Relaxed structures from a DFT study of these cases:
- bis(tert-butylimido)bis(dimethylamido)molybdenum adsorbed on a full inhibitor layer of bis(dimethylamino)dimethylsilane (bound by SiMe2(NMe2)2 + H* → SiC4H12N* + C2H7N; 2.1 per nm²) on amorphous SiO2 with 4.1 OH per nm²
- the reaction O-H* + Mo(NtBu)2(NMe2)2 → O-Mo(NtBu)2(NMe2)* + HNMe2 (Mo(NtBu)2(NMe2)2 = bis(tert-butylimido)bis(dimethylamido)molybdenum) at a full inhibitor layer of bis(dimethylamino)dimethylsilane (bound by SiMe2(NMe2)2 + H* → SiC4H12N* + C2H7N; 2.1 per nm²) on amorphous SiO2 with 4.1 OH per nm²
- the reaction O-[C4H12NSi]* + Mo(NtBu)2(NMe2)2 → O-Mo(NtBu)2(NMe2)* + [C4H12NSi]NMe2 (Mo(NtBu)2(NMe2)2 = bis(tert-butylimido)bis(dimethylamido)molybdenum) at a full inhibitor layer of bis(dimethylamino)dimethylsilane (bound by SiMe2(NMe2)2 + H* → SiC4H12N* + C2H7N; 2.1 per nm²) on amorphous SiO2 with 4.1 OH per nm²
- bis(tert-butylimido)bis(dimethylamido)molybdenum adsorbed on a full inhibitor layer of bis(dimethylamino)dimethylsilane (bound by SiMe2(NMe2)2 + H* → SiC4H12N* + C2H7N; 2.1 per nm²), less one molecule per cell, on amorphous SiO2 with 4.1 OH per nm²
- the reaction O-H* + Mo(NtBu)2(NMe2)2 → O-Mo(NtBu)2(NMe2)* + HNMe2 (Mo(NtBu)2(NMe2)2 = bis(tert-butylimido)bis(dimethylamido)molybdenum) at a full inhibitor layer of bis(dimethylamino)dimethylsilane (bound by SiMe2(NMe2)2 + H* → SiC4H12N* + C2H7N; 2.1 per nm²), less one molecule per cell, on amorphous SiO2 with 4.1 OH per nm²
- the reaction O-[C4H12NSi]* + Mo(NtBu)2(NMe2)2 → O-Mo(NtBu)2(NMe2)* + [C4H12NSi]NMe2 (Mo(NtBu)2(NMe2)2 = bis(tert-butylimido)bis(dimethylamido)molybdenum) at a full inhibitor layer of bis(dimethylamino)dimethylsilane (bound by SiMe2(NMe2)2 + H* → SiC4H12N* + C2H7N; 2.1 per nm²), less one molecule per cell, on amorphous SiO2 with 4.1 OH per nm²

They can include metastable forms and reference structures, such as a clean host or a free molecule. Learned potentials proposed many of the starting structures, and made any amorphous part.

A slab (C20H64MoN6O60Si31), relaxed in r2SCAN+rVV10 with the first 34 atoms held:
182
Lattice="12.0481 0 0 -0.1842 12.0409 0 0 0 30" pbc="T T F"
H 6.495 8.504 6
H 1.397 2.37 6.221
H 5.891 4.253 6.189
H 11.44 11.547 6.236
O 0.269 11.591 6.618
O 0.771 2.226 6.933
O 8.161 3.645 7.092
H 10.633 4.226 7.212
Si 6.606 3.958 7.436
Si 6.571 8.685 7.449
Si 0.771 0.764 7.654
O 7.192 10.182 7.744
H 2.94 4.14 7.884
Si 9.444 3.98 8.027
O 5.941 2.668 8.148
O 7.549 7.546 8.092
O 5.076 8.57 8.086
O 2.237 0.405 8.21
O 6.488 5.182 8.481
O 9.145 0.083 8.704
O 11.695 0.874 8.784
O 9.067 5.368 8.81
O 3.884 10.753 8.875
O 9.703 2.679 8.951
Si 7.654 6.183 8.968
Si 7.948 10.878 9.001
Si 3.326 0.06 9.346
Si 10.2 1.178 9.301
Si 4.285 9.267 9.312
O 8.806 9.659 9.647
O 2.968 8.441 9.835
O 6.863 11.426 10.101
O 5.329 9.28 10.562
O 2.308 11.819 10.685
Si 3.02 4.294 9.33
O 3.004 5.888 9.479
O 4.472 1.164 9.661
Si 5.366 2.513 9.663
O 4.391 3.748 9.991
O 1.812 3.571 10.135
O 7.319 6.455 10.524
Si 2.844 7.026 10.583
O 6.558 2.621 10.773
O 10.345 1.081 10.899
Si 9.19 9.485 11.222
O 1.397 6.803 11.289
O 11.742 3.266 11.536
O 10.659 10.039 11.519
O 4.127 7.038 11.589
Si 1.313 3.307 11.655
O 9.013 7.971 11.732
Si 7.091 11.491 11.707
O 9.064 3.164 11.833
Si 10.487 2.329 11.918
Si 4.97 8.402 11.921
O 7.971 0.856 12.035
Si 7.602 2.42 11.994
Si 7.669 7.09 11.963
Si 2.006 0.282 12.142
O 8.144 10.346 12.108
O 1.964 1.918 12.215
O 0.322 11.808 12.373
O 6.408 7.968 12.514
O 1.724 4.578 12.609
Si 1.179 6.115 12.75
O 5.847 11.358 12.729
Si 11.4 10.617 12.838
O 3.996 9.265 12.871
O 7.982 5.975 13.067
O 2.756 11.619 13.264
O 10.763 1.82 13.404
O 11.732 6.076 13.385
O 0.21 9.35 13.367
O 7.061 2.783 13.471
H 9.309 3.869 13.598
O 1.942 7.183 13.727
O 10.341 11.263 13.902
Si 3.372 10.285 13.965
Si 1.14 8.473 14.365
H 7.977 10.367 14.407
Si 5.949 11.325 14.386
Si 10.311 0.739 14.532
O 9.288 4.224 14.497
Si 8.583 5.686 14.543
O 8.752 1.087 14.825
O 6.224 0.786 14.947
Si 7.361 1.933 14.859
H 1.301 2.865 14.905
Si 11.321 6.444 14.945
O 9.736 6.768 14.945
O 2.276 9.5 14.876
O 7.138 10.349 14.881
O 4.56 10.732 14.948
H 5.534 8.087 15.189
H 2.48 4.126 15.284
H 4.606 6.587 15.269
O 0.104 7.782 15.41
C 1.797 3.394 15.722
O 7.439 5.668 15.666
O 11.228 0.844 15.828
O 11.675 5.25 15.944
C 5.146 7.324 15.869
H 7.278 3.826 16.05
O 7.174 2.866 16.151
H 11.297 1.719 16.335
H 2.403 2.667 16.265
H 4.436 7.813 16.54
H 7.989 8.588 16.667
Si 0.543 4.204 16.815
Si 6.579 6.588 16.788
H 4.709 1.202 16.866
H 11.733 9.822 16.916
H 9.707 4.002 17.05
H 4.164 5.169 17.177
H 3.315 0.183 17.286
H 0.726 11.193 17.344
N 11.5 2.967 17.421
C 7.75 7.865 17.45
H 1.683 8.192 17.352
H 5.091 3.704 17.552
H 6.13 11.328 17.632
C 4.039 0.904 17.674
H 2.651 9.635 17.696
C 0.056 10.431 17.743
C 10.158 3.39 17.829
H 8.691 7.433 17.797
C 4.857 4.721 17.89
H 1.92 5.954 17.91
H 3.497 1.785 18.03
H 9.524 2.511 17.974
N 6.047 5.542 18.027
H 4.698 10.343 17.975
C 1.997 8.882 18.137
H 1.059 1.792 18.154
C 1.293 5.124 18.242
H 11.251 10.934 18.201
H 7.297 8.414 18.278
C 5.388 11.077 18.393
C 0.068 2.131 18.464
H 11.501 7.863 18.493
H 11.507 1.241 18.634
H 6.524 1.615 18.598
C 4.821 0.295 18.842
H 7.326 4.014 18.764
H 10.172 3.958 18.771
C 0.777 9.556 18.772
H 1.913 4.464 18.852
H 4.34 4.645 18.855
H 0.513 5.54 18.885
H 2.56 8.329 18.893
C 6.965 5.019 19.023
H 7.828 5.676 19.134
H 5.902 10.626 19.245
C 11.861 8.492 19.312
C 5.825 1.319 19.385
H 0.166 2.666 19.415
H 5.305 2.212 19.738
H 11.002 8.967 19.791
N 1.216 10.374 19.873
N 3.704 12.008 19.888
H 6.468 4.95 19.999
H 0.315 7.86 20.046
H 6.387 0.894 20.219
Mo 2.316 11.408 20.776
N 1.463 0.931 21.394
H 11.545 1.685 21.444
H 3.073 2.27 21.365
H 1.468 3.036 21.353
H 11.497 11.955 21.436
C 0.082 0.831 21.817
C 2.059 2.199 21.757
N 3.009 10.33 22.271
H 1.299 9.122 22.409
H 4.864 11.299 22.375
H 4.931 9.546 22.648
H 2.829 8.274 22.714
H 2.102 2.334 22.848
C 4.341 10.458 22.826
H -0.01 0.831 22.913
C 2.285 9.22 22.859
H 2.159 9.362 23.941
H 4.302 10.615 23.913

A slab (C20H64MoN6O60Si31), relaxed in r2SCAN+rVV10 with the first 34 atoms held:
182
Lattice="12.0481 0 0 -0.1842 12.0409 0 0 0 30" pbc="T T F"
H 6.495 8.504 6
H 1.397 2.37 6.221
H 5.891 4.253 6.189
H 11.44 11.547 6.236
O 0.269 11.591 6.618
O 0.771 2.226 6.933
O 8.161 3.645 7.092
H 10.633 4.226 7.212
Si 6.606 3.958 7.436
Si 6.571 8.685 7.449
Si 0.771 0.764 7.654
O 7.192 10.182 7.744
H 2.94 4.14 7.884
Si 9.444 3.98 8.027
O 5.941 2.668 8.148
O 7.549 7.546 8.092
O 5.076 8.57 8.086
O 2.237 0.405 8.21
O 6.488 5.182 8.481
O 9.145 0.083 8.704
O 11.695 0.874 8.784
O 9.067 5.368 8.81
O 3.884 10.753 8.875
O 9.703 2.679 8.951
Si 7.654 6.183 8.968
Si 7.948 10.878 9.001
Si 3.326 0.06 9.346
Si 10.2 1.178 9.301
Si 4.285 9.267 9.312
O 8.806 9.659 9.647
O 2.968 8.441 9.835
O 6.863 11.426 10.101
O 5.329 9.28 10.562
O 2.308 11.819 10.685
Si 3.018 4.295 9.331
O 3 5.89 9.471
O 4.471 1.165 9.661
Si 5.365 2.514 9.663
O 4.39 3.749 9.991
O 1.813 3.578 10.146
O 7.316 6.459 10.523
Si 2.845 7.024 10.579
O 6.556 2.619 10.774
O 10.339 1.08 10.901
Si 9.19 9.485 11.224
O 1.4 6.803 11.288
O 11.738 3.259 11.533
O 10.654 10.045 11.533
O 4.133 7.028 11.58
Si 1.308 3.307 11.663
O 9.012 7.97 11.736
Si 7.089 11.49 11.705
O 9.058 3.164 11.833
Si 10.48 2.329 11.92
Si 4.967 8.397 11.915
O 7.966 0.855 12.042
Si 7.597 2.42 11.998
Si 7.664 7.092 11.964
Si 2.006 0.282 12.144
O 8.144 10.347 12.108
O 1.966 1.919 12.221
O 0.319 11.817 12.374
O 6.404 7.973 12.516
O 1.698 4.578 12.626
Si 1.163 6.12 12.748
O 5.84 11.348 12.717
O 3.974 9.254 12.85
Si 11.399 10.627 12.849
O 7.959 5.97 13.066
O 2.752 11.611 13.268
O 10.754 1.828 13.41
O 11.705 6.112 13.359
O 0.215 9.364 13.376
O 7.053 2.783 13.474
H 9.296 3.875 13.603
O 1.928 7.177 13.733
O 10.349 11.279 13.923
Si 3.371 10.271 13.956
Si 1.132 8.471 14.372
H 7.984 10.353 14.36
Si 5.958 11.314 14.373
Si 10.304 0.756 14.546
O 9.263 4.228 14.502
Si 8.556 5.689 14.545
O 8.745 1.097 14.843
O 6.209 0.778 14.928
Si 7.343 1.931 14.864
Si 11.292 6.466 14.922
O 9.706 6.784 14.93
O 2.284 9.483 14.879
O 7.161 10.353 14.861
O 4.577 10.696 14.927
H 1.545 2.901 15.155
H 5.573 8.116 15.25
H 4.586 6.655 15.339
H 2.485 4.376 15.406
O 0.086 7.79 15.413
O 7.415 5.667 15.672
O 11.227 0.875 15.845
C 1.918 3.592 15.916
O 11.638 5.243 15.888
C 5.166 7.366 15.934
H 7.247 3.821 16.056
O 7.14 2.862 16.155
H 11.324 1.748 16.337
H 2.619 3.045 16.549
H 2.986 11.522 16.499
H 1.752 0.548 16.573
H 4.487 7.882 16.618
Si 6.58 6.568 16.829
H 8.011 8.557 16.782
Si 0.52 4.331 16.882
H 9.705 3.987 17.002
C 2.59 0.139 17.153
H 4.144 5.169 17.171
H 1.32 9.689 17.337
H 5.683 11.837 17.289
H 0.086 10.96 17.416
H 3.245 0.96 17.452
N 11.528 3.043 17.467
C 7.796 7.785 17.526
H 5.012 3.689 17.622
C 10.144 3.393 17.801
H 8.744 7.313 17.793
H 7.221 11.103 17.784
H 9.546 2.481 17.903
C 4.805 4.728 17.917
H 1.714 6.244 17.876
N 6.02 5.51 18.048
H 5.701 10.198 17.957
C 0.905 10.484 17.973
C 6.158 11.188 18.026
H 1.138 2.048 18.339
C 1.102 5.426 18.266
N 1.92 11.462 18.318
H 7.396 8.281 18.413
C 0.086 2.246 18.544
H 11.633 1.276 18.622
H 6.314 1.774 18.715
H 10.076 3.949 18.748
H 0.254 5.873 18.792
H 7.257 3.984 18.858
H 4.263 4.707 18.872
H 0.498 10.025 18.873
H 1.705 4.885 19
C 6.899 4.998 19.083
H 3.06 7.914 19.122
H 7.766 5.649 19.207
H 7.834 1.095 19.313
C 5.961 11.775 19.428
C 6.755 1.14 19.486
H 0.012 2.752 19.517
N 4.549 11.886 19.673
H 4.595 8.395 19.857
H 6.371 4.959 20.045
C 3.645 7.892 20.045
Mo 2.873 11.525 20.035
H 3.846 6.849 20.306
H 7.688 10.8 20.308
H 6.181 9.873 20.439
H 6.577 1.594 20.463
H 0.944 7.878 20.509
C 6.611 10.875 20.481
H 3.793 2.348 20.609
N 2.588 9.954 20.773
H 2.184 3.022 20.948
N 2.366 0.932 21.193
C 2.877 8.601 21.17
C 2.922 2.264 21.259
C 1.546 7.88 21.42
H 6.444 11.277 21.482
H 1.719 6.845 21.724
H 0.407 1.445 21.793
H 0.669 11.784 22.019
C 1.228 0.765 22.068
H 0.982 8.387 22.206
H 3.229 2.516 22.286
H 4.656 9.142 22.28
C 3.715 8.619 22.453
H 3.932 7.599 22.782
H 1.496 0.982 23.113
H 3.175 9.135 23.248

A slab (C8H34N2O60Si31), relaxed in r2SCAN+rVV10 with the first 34 atoms held:
135
Lattice="12.0481 0 0 -0.1842 12.0409 0 0 0 27.5" pbc="T T F"
H 6.495 8.504 6
H 1.397 2.37 6.221
H 5.891 4.253 6.189
H 11.44 11.547 6.235
O 0.269 11.591 6.618
O 0.771 2.226 6.933
O 8.161 3.645 7.092
H 10.633 4.226 7.212
Si 6.606 3.958 7.436
Si 6.571 8.685 7.449
Si 0.771 0.764 7.654
O 7.192 10.182 7.743
H 2.94 4.14 7.884
Si 9.444 3.98 8.027
O 5.941 2.668 8.148
O 7.549 7.546 8.092
O 5.076 8.57 8.086
O 2.237 0.405 8.21
O 6.488 5.182 8.481
O 9.145 0.083 8.704
O 11.695 0.874 8.784
O 9.067 5.368 8.81
O 3.884 10.753 8.875
O 9.703 2.679 8.951
Si 7.654 6.183 8.968
Si 7.948 10.878 9
Si 3.326 0.06 9.347
Si 10.2 1.178 9.301
Si 4.285 9.267 9.312
O 8.806 9.659 9.647
O 2.968 8.441 9.835
O 6.863 11.426 10.101
O 5.329 9.28 10.562
O 2.308 11.819 10.685
Si 3.023 4.295 9.33
O 3.016 5.889 9.472
O 4.473 1.163 9.661
Si 5.367 2.512 9.664
O 4.392 3.746 9.992
O 1.814 3.582 10.144
O 7.314 6.456 10.523
Si 2.85 7.024 10.578
O 6.557 2.618 10.776
O 10.341 1.078 10.899
Si 9.188 9.483 11.222
O 1.402 6.798 11.278
O 11.738 3.261 11.529
O 10.657 10.035 11.523
O 4.129 7.036 11.588
Si 1.308 3.308 11.66
O 9.01 7.969 11.732
Si 7.088 11.489 11.708
O 9.06 3.161 11.835
Si 10.484 2.326 11.917
Si 4.968 8.403 11.921
O 7.972 0.852 12.036
Si 7.6 2.415 11.998
Si 7.665 7.091 11.962
Si 2.003 0.281 12.141
O 8.141 10.343 12.109
O 1.962 1.919 12.219
O 0.317 11.812 12.363
O 6.406 7.97 12.516
O 1.7 4.579 12.624
Si 1.167 6.123 12.739
O 5.844 11.358 12.729
Si 11.403 10.618 12.836
O 3.99 9.262 12.871
O 7.973 5.972 13.063
O 11.708 6.12 13.346
O 2.745 11.611 13.267
O 10.764 1.82 13.403
O 0.221 9.357 13.365
O 7.06 2.773 13.477
H 9.303 3.864 13.581
O 1.934 7.179 13.725
O 10.349 11.264 13.906
Si 3.367 10.28 13.97
Si 1.137 8.471 14.368
H 7.957 10.332 14.368
Si 5.947 11.321 14.388
Si 10.313 0.739 14.531
O 9.295 4.222 14.479
Si 8.58 5.677 14.534
O 8.755 1.08 14.826
Si 7.361 1.922 14.866
Si 11.311 6.458 14.915
O 9.724 6.766 14.944
O 2.279 9.488 14.887
O 7.136 10.339 14.872
O 4.557 10.727 14.948
O 6.223 0.777 14.956
H 1.509 2.846 15.063
H 4.567 6.438 15.247
H 5.446 7.964 15.162
H 2.541 4.251 15.336
O 0.095 7.785 15.409
O 7.436 5.639 15.657
O 11.238 0.851 15.826
C 1.927 3.497 15.835
C 5.078 7.195 15.847
O 11.687 5.226 15.86
H 7.289 3.819 16.042
O 7.192 2.86 16.155
H 11.339 1.731 16.299
H 2.596 2.894 16.453
H 4.348 7.669 16.506
H 7.853 8.566 16.674
Si 0.573 4.286 16.821
Si 6.529 6.509 16.775
H 9.756 4.007 17.03
H 4.132 5.051 17.191
N 11.568 3.016 17.42
C 7.645 7.826 17.451
H 5.053 3.592 17.602
C 10.206 3.39 17.805
H 1.804 6.179 17.82
H 8.604 7.43 17.79
H 9.592 2.491 17.911
C 4.83 4.623 17.91
N 6.029 5.432 18.002
H 1.15 1.892 18.156
C 1.201 5.354 18.207
H 7.174 8.347 18.287
C 0.136 2.169 18.449
H 11.609 1.246 18.557
H 7.283 3.893 18.746
H 10.18 3.934 18.761
H 0.367 5.791 18.762
H 4.324 4.584 18.884
H 1.819 4.795 18.912
C 6.966 4.917 18.984
H 7.854 5.547 19.036
H 0.176 2.669 19.426
H 6.509 4.903 19.981

A slab (C20H64MoN6O60Si31), relaxed in r2SCAN+rVV10 with the first 34 atoms held:
182
Lattice="12.0481 0 0 -0.1842 12.0409 0 0 0 30" pbc="T T F"
H 6.495 8.504 6
H 1.397 2.37 6.221
H 5.891 4.253 6.189
H 11.44 11.547 6.236
O 0.269 11.591 6.618
O 0.771 2.226 6.933
O 8.161 3.645 7.092
H 10.633 4.226 7.212
Si 6.606 3.958 7.436
Si 6.571 8.685 7.449
Si 0.771 0.764 7.654
O 7.192 10.182 7.744
H 2.94 4.14 7.884
Si 9.444 3.98 8.027
O 5.941 2.668 8.148
O 7.549 7.546 8.092
O 5.076 8.57 8.086
O 2.237 0.405 8.21
O 6.488 5.182 8.481
O 9.145 0.083 8.704
O 11.695 0.874 8.784
O 9.067 5.368 8.81
O 3.884 10.753 8.875
O 9.703 2.679 8.951
Si 7.654 6.183 8.968
Si 7.948 10.878 9.001
Si 3.326 0.06 9.346
Si 10.2 1.178 9.301
Si 4.285 9.267 9.312
O 8.806 9.659 9.647
O 2.968 8.441 9.835
O 6.863 11.426 10.101
O 5.329 9.28 10.562
O 2.308 11.819 10.685
Si 3.017 4.29 9.334
O 3.026 5.886 9.476
O 4.482 1.158 9.665
Si 5.376 2.511 9.669
O 4.382 3.732 9.998
O 1.793 3.597 10.146
O 7.304 6.471 10.514
Si 2.846 7.024 10.575
O 6.577 2.641 10.774
O 10.346 1.063 10.905
Si 9.175 9.482 11.223
O 1.391 6.808 11.261
O 10.644 10.055 11.472
O 11.758 3.196 11.61
O 4.119 7.043 11.596
Si 1.321 3.31 11.672
O 9.001 7.968 11.746
Si 7.08 11.489 11.705
O 9.108 3.121 11.896
Si 4.964 8.407 11.92
O 7.97 0.847 12.009
Si 10.513 2.246 12.002
Si 7.624 2.413 11.997
Si 7.654 7.085 11.96
Si 2.004 0.312 12.126
O 8.124 10.336 12.114
O 2.031 1.944 12.216
O 0.294 11.894 12.306
O 6.397 7.966 12.522
O 1.697 4.602 12.613
Si 1.139 6.134 12.72
O 5.822 11.381 12.716
Si 11.43 10.646 12.753
O 3.989 9.275 12.867
O 7.921 5.925 13.029
O 0.365 9.419 13.15
O 11.674 6.147 13.306
O 2.714 11.627 13.266
O 10.789 1.729 13.498
O 7.08 2.757 13.479
H 9.351 3.864 13.611
H 5.022 5.456 13.644
O 1.906 7.187 13.714
Si 3.354 10.299 13.95
O 10.407 11.188 13.895
Si 1.123 8.525 14.26
H 7.902 10.312 14.316
Si 5.915 11.344 14.373
H 5.046 3.911 14.482
O 9.315 4.244 14.499
Si 8.535 5.668 14.511
Si 10.305 0.627 14.621
C 4.806 4.968 14.599
O 8.708 0.934 14.727
Si 7.392 1.87 14.842
H 1.747 3.76 14.817
H 3.732 5.056 14.773
Si 11.236 6.572 14.848
O 9.64 6.818 14.844
O 7.095 10.346 14.841
O 6.176 0.802 14.948
O 2.259 9.507 14.861
O 4.524 10.76 14.944
O -0.043 7.976 15.237
H 6.032 8.157 15.265
O 7.401 5.625 15.642
H 0.682 2.721 15.757
C 1.485 3.462 15.833
H 4.372 7.812 15.763
O 11.67 5.482 15.921
O 11.011 0.665 16.037
Si 5.757 5.799 15.957
H 2.507 6.6 16.027
C 5.422 7.623 15.996
H 7.63 3.701 16.099
O 7.319 2.789 16.154
H 2.359 2.982 16.272
H 0.632 11.387 16.282
H 8.966 8.499 16.462
H 4.564 3.312 16.686
Si 0.902 4.923 16.819
H 7.81 11.282 16.924
C 2.174 6.262 17.01
H 5.622 8.08 16.967
H 2.804 0.349 17.1
H 0.705 9.285 17.272
N 0.754 11.376 17.291
H 7.021 0.637 17.412
H 1.388 1.384 17.437
H 2.346 9.967 17.372
H 10.838 3.335 17.5
N 5.413 5.067 17.466
H 3.068 5.927 17.541
H 1.759 7.125 17.536
C 8.572 8.449 17.475
H 7.692 9.088 17.532
C 1.856 0.426 17.646
C 4.825 3.755 17.645
H 11.222 7.74 17.567
H 8.277 7.416 17.673
C 1.308 10.08 17.699
C 7.581 11.95 17.75
Mo 10.574 11.865 17.981
H 5.521 3.069 18.143
N 10.145 10.178 18.051
N 8.951 0.578 18.242
H 3.912 3.818 18.259
N 0.307 4.516 18.362
C 11.15 3.723 18.475
C 10.76 7.866 18.545
C 9.632 8.9 18.485
H 8.055 2.444 18.595
H 6.279 6.635 18.569
H 7.11 11.36 18.555
H 2.057 0.371 18.716
C 5.865 5.638 18.718
H 1.263 10.004 18.784
H 10.313 4.318 18.874
H 10.357 6.899 18.857
C 8.58 1.648 19.139
H 11.306 2.863 19.133
H 6.641 5.017 19.188
H 11.529 8.169 19.259
H 5.035 5.722 19.434
N 11.441 0.364 19.513
H 1.645 5.676 19.485
H 9.454 2.074 19.621
C 0.772 5.039 19.625
H 7.895 1.276 19.919
C 8.999 9.04 19.873
H 8.243 9.826 19.87
H -0.005 5.638 20.124
H 8.526 8.098 20.16
H 1.054 4.231 20.311
H 9.754 9.287 20.62
H 1.461 1.562 20.715
H 1.323 11.063 20.669
H 11.856 10.149 20.767
C 11.783 0.255 20.912
H -0.012 2.383 21.249
C 0.349 11.011 21.158
C 0.571 1.466 21.34
H 9.667 11.438 21.41
H 9.937 1.147 21.633
C 10.49 0.215 21.741
H 0.516 10.868 22.228
H 0.886 1.363 22.381
H 10.728 0.075 22.798

A slab (C18H57MoN5O60Si31), relaxed in r2SCAN+rVV10 with the first 34 atoms held:
172
Lattice="12.0481 0 0 -0.1842 12.0409 0 0 0 30" pbc="T T F"
H 6.495 8.504 6
H 1.397 2.37 6.221
H 5.891 4.253 6.189
H 11.44 11.547 6.236
O 0.269 11.591 6.618
O 0.771 2.226 6.933
O 8.161 3.645 7.092
H 10.633 4.226 7.212
Si 6.606 3.958 7.436
Si 6.571 8.685 7.449
Si 0.771 0.764 7.654
O 7.192 10.182 7.744
H 2.94 4.14 7.884
Si 9.444 3.98 8.027
O 5.941 2.668 8.148
O 7.549 7.546 8.092
O 5.076 8.57 8.086
O 2.237 0.405 8.21
O 6.488 5.182 8.481
O 9.145 0.083 8.704
O 11.695 0.874 8.784
O 9.067 5.368 8.81
O 3.884 10.753 8.875
O 9.703 2.679 8.951
Si 7.654 6.183 8.968
Si 7.948 10.878 9.001
Si 3.326 0.06 9.346
Si 10.2 1.178 9.301
Si 4.285 9.267 9.312
O 8.806 9.659 9.647
O 2.968 8.441 9.835
O 6.863 11.426 10.101
O 5.329 9.28 10.562
O 2.308 11.819 10.685
Si 3.022 4.299 9.334
O 3.037 5.894 9.471
O 4.479 1.16 9.665
Si 5.372 2.513 9.666
O 4.387 3.739 9.996
O 1.806 3.613 10.161
O 7.305 6.47 10.516
Si 2.851 7.024 10.58
O 6.573 2.644 10.768
O 10.348 1.071 10.902
Si 9.183 9.482 11.221
O 1.406 6.783 11.277
O 10.657 10.04 11.473
O 11.763 3.222 11.589
O 4.125 7.046 11.599
Si 1.33 3.315 11.684
O 9.003 7.97 11.746
Si 7.09 11.494 11.705
O 9.099 3.143 11.867
Si 4.965 8.413 11.925
O 7.974 0.859 12.002
Si 10.51 2.282 11.964
Si 7.621 2.424 11.986
Si 7.655 7.088 11.96
Si 2.009 0.306 12.131
O 8.142 10.347 12.113
O 2.024 1.939 12.219
O 0.298 11.888 12.307
O 6.403 7.975 12.521
O 1.708 4.585 12.653
Si 1.159 6.124 12.746
O 5.846 11.378 12.731
Si 11.44 10.639 12.754
O 3.996 9.279 12.879
O 7.923 5.932 13.035
O 0.365 9.42 13.181
O 11.694 6.126 13.332
O 2.721 11.619 13.266
O 10.779 1.76 13.458
O 7.075 2.773 13.467
H 9.364 3.872 13.598
H 4.96 5.464 13.715
O 1.92 7.191 13.726
O 10.395 11.204 13.873
Si 3.359 10.298 13.969
Si 1.136 8.526 14.287
H 7.924 10.34 14.373
Si 5.924 11.356 14.389
Si 10.28 0.65 14.54
O 9.313 4.235 14.492
Si 8.546 5.667 14.51
H 5.068 3.923 14.554
O 8.694 0.952 14.711
C 4.797 4.972 14.678
Si 7.375 1.894 14.834
O 9.658 6.806 14.847
H 3.727 5.02 14.889
Si 11.254 6.556 14.872
O 2.274 9.502 14.887
O 7.118 10.393 14.897
O 6.17 0.821 14.954
O 4.537 10.763 14.951
H 1.703 3.482 15.238
H 5.977 8.139 15.166
O -0.028 7.959 15.253
O 7.42 5.622 15.65
O 11.676 5.463 15.948
O 10.992 0.752 15.96
Si 5.786 5.826 15.995
H 2.516 6.488 16.024
C 5.492 7.654 16.015
H 4.422 7.871 15.966
H 7.603 3.725 16.098
O 7.318 2.803 16.153
H 0.55 2.648 16.28
C 1.379 3.362 16.277
H 9.349 8.663 16.4
H 2.2 2.918 16.839
H 4.474 3.428 16.826
H 5.881 8.138 16.912
Si 0.833 4.988 16.986
C 2.18 6.267 17.038
H 7.632 11.539 17.16
C 8.951 8.595 17.411
H 8.004 9.135 17.44
N 5.49 5.124 17.527
H 1.819 7.199 17.479
H 11.752 8.494 17.473
H 3.062 5.94 17.592
H 8.769 7.54 17.635
H 6.831 0.868 17.688
Mo 10.527 0.233 17.816
C 4.85 3.847 17.757
H 10.502 3.862 17.81
C 7.608 0.163 17.999
N 10.202 10.551 17.997
H 5.549 3.118 18.188
N 8.8 0.89 18.41
C 11.241 8.392 18.427
C 9.94 9.197 18.413
H 4.004 3.951 18.453
N 0.13 4.896 18.544
H 6.543 6.643 18.53
H 2.323 1.233 18.584
H 11.028 7.333 18.588
C 10.882 4.29 18.741
C 6.065 5.683 18.732
H 7.03 11.604 18.832
N 11.711 0.897 18.922
H 7.88 2.664 19.038
H 10.144 5.025 19.101
H 1.281 10.951 19.104
H 6.826 5.016 19.163
H 11.905 8.74 19.22
H 1.571 2.648 19.331
C 8.495 1.853 19.447
C 1.889 1.619 19.507
H 10.942 3.481 19.475
H 5.296 5.846 19.501
H 1.678 5.86 19.58
C 0.713 5.391 19.769
C 9.318 9.217 19.813
H 8.387 9.786 19.81
C 0.691 0.759 19.927
H 9.407 2.272 19.86
H 9.103 8.195 20.135
C 0.928 11.337 20.062
H 0.065 6.137 20.249
H 7.926 1.377 20.257
H 2.656 1.608 20.285
H 0.082 10.729 20.384
H 0.869 4.581 20.497
H 10 9.672 20.533
H 1.73 11.24 20.797
H 11.874 2.308 21.182
C 0.118 1.26 21.258
H 11.288 0.674 21.535
H 0.867 1.168 22.048
